Relaxed surfaces of Sn2HgCu5Te4Se4 (P-42m)

Miller indices refer to the conventional cell with roughly a = 5.9 Å, c = 11.9 Å. A slab's termination, or an adsorbate's site, needn't be the most stable one. Unless it was free, the lattice is the bulk crystal's, which may come from another functional.

A (101) slab (20 Cu, 4 Hg, 16 Se, 8 Sn and 16 Te atoms), relaxed in r2SCAN with the first 24 atoms held:
64
Lattice="11.8578 0 0 0 13.2755 0 0 0 24.8895" pbc="T T F"
Se 1.42 2.032 10.541
Se 7.349 2.032 10.541
Cu 0 6.334 10.962
Cu 5.929 6.334 10.962
Cu 2.964 0.322 11.275
Cu 8.893 0.322 11.275
Se 4.509 4.568 11.808
Se 10.438 4.568 11.808
Te 1.482 11.617 11.943
Te 7.411 11.617 11.943
Cu 0 2.666 12.445
Cu 5.929 2.666 12.445
Hg 2.964 9.304 12.445
Hg 8.893 9.304 12.445
Te 1.482 6.991 12.947
Te 7.411 6.991 12.947
Se 4.509 0.763 13.082
Se 10.438 0.763 13.082
Cu 2.964 5.01 13.615
Cu 8.893 5.01 13.615
Cu 0 12.274 13.927
Cu 5.929 12.274 13.927
Se 1.42 3.3 14.348
Se 7.349 3.3 14.348
Te 1.025 9.764 7.409
Te 7.672 10.066 7.581
Se 4.277 3.392 7.651
Se 10.127 3.29 7.762
Hg 2.825 11.641 7.899
Cu 11.749 4.667 8.479
Cu 8.325 8.044 8.837
Cu 2.455 8.235 8.779
Cu 5.703 2.202 8.949
Cu 11.456 1.893 9.108
Se 1.566 6.025 9.149
Se 7.289 5.969 9.054
Te 10.135 12.972 9.057
Te 4.612 13.109 9.189
Sn 3.046 3.95 9.743
Sn 6.057 10.697 9.671
Sn 8.815 4.069 9.838
Sn 11.652 10.799 9.813
Te 4.479 8.408 10.233
Te 10.376 8.313 10.287
Te 4.448 10.294 14.603
Te 10.408 10.2 14.657
Sn 2.886 1.262 15.052
Sn 8.975 1.382 15.147
Sn 5.723 7.808 15.076
Sn 0.128 7.91 15.219
Te 10.541 5.498 15.701
Se 7.495 12.583 15.741
Cu 5.527 3.439 15.781
Te 4.207 5.635 15.832
Se 1.36 12.638 15.835
Cu 11.631 3.13 15.941
Cu 8.384 10.372 16.111
Cu 2.396 10.564 16.052
Cu 5.82 0.664 16.41
Hg 8.754 6.966 16.991
Se 4.198 2.041 17.128
Se 10.206 1.939 17.238
Te 1.743 8.541 17.308
Te 6.954 8.843 17.481

A (101) slab (10 Cu, 2 Hg, 8 Se, 4 Sn and 8 Te atoms), relaxed in r2SCAN with the first 12 atoms held:
32
Lattice="5.9289 0 0 0 13.2755 0 0 0 24.3876" pbc="T T F"
Te 4.447 8.314 10.294
Se 1.42 2.032 10.541
Cu 0 6.334 10.962
Cu 2.964 0.322 11.275
Se 4.509 4.568 11.808
Te 1.482 11.617 11.943
Cu 0 2.666 12.445
Hg 2.964 9.304 12.445
Te 1.482 6.991 12.947
Se 4.509 0.763 13.082
Cu 2.964 5.01 13.615
Cu 0 12.274 13.927
Te 1.115 9.714 7.291
Se 4.17 3.365 7.631
Hg 2.849 11.647 7.824
Cu 5.785 4.764 8.319
Cu 2.511 8.217 8.73
Cu 5.705 2.206 8.929
Se 1.527 6.052 9.092
Te 4.591 13.108 9.182
Sn 2.954 4.007 9.843
Sn 5.902 10.652 9.806
Se 1.422 3.307 14.238
Te 4.559 10.192 14.588
Sn 2.935 1.311 15.109
Sn 5.918 7.755 15.201
Cu 5.547 3.451 15.692
Te 4.197 5.659 15.837
Se 1.435 12.598 15.781
Cu 2.453 10.495 15.944
Se 4.259 2.159 17.049
Te 1.838 8.407 17.116

A (001) slab (10 Cu, 2 Hg, 8 Se, 4 Sn and 8 Te atoms), relaxed in r2SCAN with the first 16 atoms held:
32
Lattice="5.9289 0 0 0 11.8578 0 0 0 26.158" pbc="T T F"
Se 4.509 1.42 11.177
Se 1.42 4.509 11.177
Se 4.509 7.349 11.177
Se 1.42 10.438 11.177
Cu 2.964 0 12.379
Cu 0 2.964 12.379
Cu 2.964 5.929 12.379
Cu 0 8.893 12.379
Te 1.482 1.482 13.853
Te 4.447 4.447 13.853
Te 1.482 7.411 13.853
Te 4.447 10.376 13.853
Sn 0 0 15.699
Hg 2.964 2.964 15.699
Sn 0 5.929 15.699
Hg 2.964 8.893 15.699
Se 1.537 1.326 8.314
Cu 0 2.964 8.335
Se 4.392 4.603 8.314
Se 1.537 7.255 8.314
Cu 0 8.893 8.335
Se 4.392 10.532 8.314
Cu 0 0 9.69
Sn 2.964 2.964 9.698
Cu 0 5.929 9.69
Sn 2.964 8.893 9.698
Cu 2.964 0 17.58
Te 4.683 1.658 17.554
Te 1.246 4.271 17.554
Cu 2.964 5.929 17.58
Te 4.683 7.587 17.554
Te 1.246 10.2 17.554

A (112) slab (15 Cu, 3 Hg, 12 Se, 6 Sn and 12 Te atoms), relaxed in r2SCAN with the first 16 atoms held:
48
Lattice="8.3847 0 0 0 14.5393 0 0 0 22.396" pbc="T T F"
Te 2.096 3.361 10.565
Te 6.288 3.361 10.565
Se 0 0.017 10.662
Se 2.185 10.98 10.812
Se 6.2 10.98 10.812
Se 4.192 14.454 10.806
Te 0 7.585 10.981
Te 4.192 7.585 10.981
Cu 2.096 0.948 11.428
Cu 6.289 0.948 11.428
Sn 0 4.868 11.629
Hg 4.192 4.868 11.629
Sn 0 12.138 11.629
Cu 4.192 12.138 11.629
Cu 2.096 8.789 11.831
Cu 6.289 8.789 11.831
Te 2.109 5.884 7.085
Te 6.276 5.884 7.085
Te 4.192 10.071 7.338
Se 4.192 2.474 7.432
Te 0 10.176 7.433
Se 2.006 13.429 7.44
Se 6.379 13.429 7.44
Se 0 2.354 7.553
Cu 2.046 3.435 7.986
Cu 6.339 3.435 7.986
Hg 0 7.5 8.022
Sn 4.192 0.009 8.206
Cu 0 0.102 8.221
Sn 4.192 7.38 8.156
Cu 2.125 11.221 8.396
Cu 6.26 11.221 8.396
Te 2.266 0.915 14.027
Te 6.118 0.915 14.027
Se 4.192 11.929 14.039
Se 2.109 8.582 14.216
Se 6.275 8.582 14.216
Se 0 11.984 14.248
Cu 0 9.609 14.279
Cu 2.132 12.974 14.299
Cu 6.252 12.974 14.299
Te 4.192 4.825 14.499
Te 0 5.081 14.511
Cu 2.192 6.298 14.546
Cu 6.193 6.298 14.546
Hg 0 2.32 14.556
Sn 4.192 9.719 15.532
Sn 4.192 2.182 15.762

A (102) slab (15 Cu, 3 Hg, 12 Se, 6 Sn and 12 Te atoms), relaxed in r2SCAN with the first 16 atoms held:
48
Lattice="5.9289 0 0 0 16.7837 0 0 0 25.2795" pbc="T T F"
Te 4.447 1.864 11.336
Cu 0 16.558 11.344
Sn 0 4.217 11.591
Se 4.509 10.603 11.594
Cu 0 12.609 11.591
Se 4.509 14.616 11.588
Te 4.447 6.571 11.846
Cu 0 8.661 11.838
Cu 2.964 14.463 13.442
Te 1.482 16.553 13.434
Se 1.42 12.609 13.597
Hg 2.964 2.123 13.689
Sn 2.964 10.515 13.689
Se 1.42 8.42 13.78
Te 1.482 4.476 13.944
Cu 2.964 6.566 13.936
Te 4.551 6.295 6.954
Sn 0.225 8.718 7.101
Te 4.177 10.711 7.404
Se 4.615 1.98 7.457
Se 4.528 14.681 7.459
Cu 5.456 4.095 7.755
Cu 5.492 16.733 8.088
Cu 5.545 12.679 8.211
Cu 3.034 1.907 9.18
Te 1.565 4.035 9.254
Hg 3.111 6.517 9.294
Se 1.485 0.04 9.466
Sn 2.969 14.646 9.472
Se 1.456 12.52 9.638
Te 1.412 8.69 9.706
Cu 3.042 10.66 9.691
Te 4.477 14.352 15.553
Cu 5.897 8.357 15.744
Se 4.546 10.443 15.74
Cu 0.202 12.376 15.725
Se 4.476 6.433 15.764
Sn 5.911 16.748 15.824
Cu 5.863 4.526 15.998
Te 4.457 2.361 16.074
Cu 2.639 10.142 17.032
Cu 2.393 2.286 17.509
Hg 2.457 14.339 17.517
Se 1.277 8.389 17.733
Se 1.392 4.346 17.85
Sn 3.016 6.437 18.027
Te 1.236 11.998 18.019
Te 1.408 0.068 18.207

A (110) slab (15 Cu, 3 Hg, 12 Se, 6 Sn and 12 Te atoms), relaxed in r2SCAN with the first 16 atoms held:
48
Lattice="8.3847 0 0 0 11.878 0 0 0 24.8493" pbc="T T F"
Sn 0 0 11.332
Hg 4.192 0 11.332
Se 2.008 4.521 11.332
Se 6.377 4.521 11.332
Cu 0 5.939 11.332
Sn 4.192 5.939 11.332
Te 2.096 10.033 11.332
Te 6.288 10.033 11.332
Se 0 7.357 13.34
Te 0 1.845 13.429
Te 4.192 1.845 13.428
Cu 2.096 3.319 13.429
Cu 6.289 3.319 13.429
Cu 2.096 8.559 13.429
Cu 6.289 8.559 13.429
Se 4.192 7.357 13.517
Sn 4.192 0.158 6.62
Te 2.275 9.917 6.899
Te 6.11 9.917 6.899
Se 2.201 4.451 7.132
Se 6.184 4.451 7.132
Hg 0 11.309 7.496
Sn 0 5.506 7.829
Cu 4.192 5.486 7.881
Te 0 1.73 9.132
Te 4.192 1.699 9.127
Cu 2.114 8.681 9.133
Cu 6.271 8.681 9.133
Cu 2.137 3.262 9.236
Cu 6.248 3.262 9.236
Se 4.192 7.442 9.226
Se 0 7.47 9.43
Se 2.239 4.592 15.44
Se 6.146 4.592 15.44
Sn 0 5.939 15.504
Te 2.023 10.187 15.468
Te 6.361 10.187 15.468
Sn 4.192 0.081 15.648
Cu 4.192 6.134 15.623
Hg 0 0.299 15.945
Cu 2.134 2.901 17.053
Cu 6.251 2.901 17.053
Cu 2.108 8.272 17.088
Cu 6.276 8.272 17.088
Se 4.192 7.488 17.52
Se 0 7.406 17.603
Te 4.192 1.698 17.899
Te 0 2.023 18.038

A (111) slab (15 Cu, 3 Hg, 12 Se, 6 Sn and 12 Te atoms), relaxed in r2SCAN with the first 19 atoms held:
48
Lattice="8.3847 0 0 4.1924 12.5961 0 0 0 25.7515" pbc="T T F"
Sn 4.192 9.805 10.705
Hg 8.385 9.805 10.705
Se 4.192 4.874 11.093
Se 8.385 4.815 11.26
Cu 2.096 5.978 11.577
Cu 6.289 5.978 11.577
Se 2.008 1.473 12.21
Se 6.377 1.473 12.21
Sn 4.192 2.81 12.681
Cu 8.385 2.81 12.681
Te 4.192 10.848 13.296
Te 8.385 10.848 13.296
Cu 6.289 12.238 13.786
Cu 10.481 12.238 13.786
Te 6.288 6.67 14.044
Te 10.481 6.67 14.044
Hg 4.192 8.41 14.658
Sn 8.385 8.41 14.658
Se 8.385 3.478 15.047
Se 8.385 6.033 7.261
Se 4.192 6.007 7.379
Cu 6.271 6.698 7.974
Cu 10.499 6.698 7.974
Se 2.205 2.71 8.373
Se 6.18 2.71 8.373
Sn 8.385 3.959 8.798
Cu 4.192 4.119 8.762
Te 4.192 12.11 9.129
Te 8.385 12.145 9.205
Cu 2.095 0.845 9.864
Cu 6.29 0.845 9.864
Te 6.298 8.046 10.089
Te 10.471 8.046 10.089
Se 4.192 3.517 15.174
Cu 2.051 4.607 15.633
Cu 6.334 4.607 15.633
Cu 4.192 1.261 15.879
Se 2.129 0.127 16.119
Se 6.255 0.127 16.119
Sn 8.385 1.646 16.978
Cu 6.245 10.579 17.002
Cu 10.525 10.579 17.002
Te 4.192 9.197 17.383
Te 8.385 9.263 17.364
Hg 8.385 6.509 18.07
Te 2.27 4.996 18.161
Te 6.114 4.996 18.161
Sn 4.192 6.847 19.214
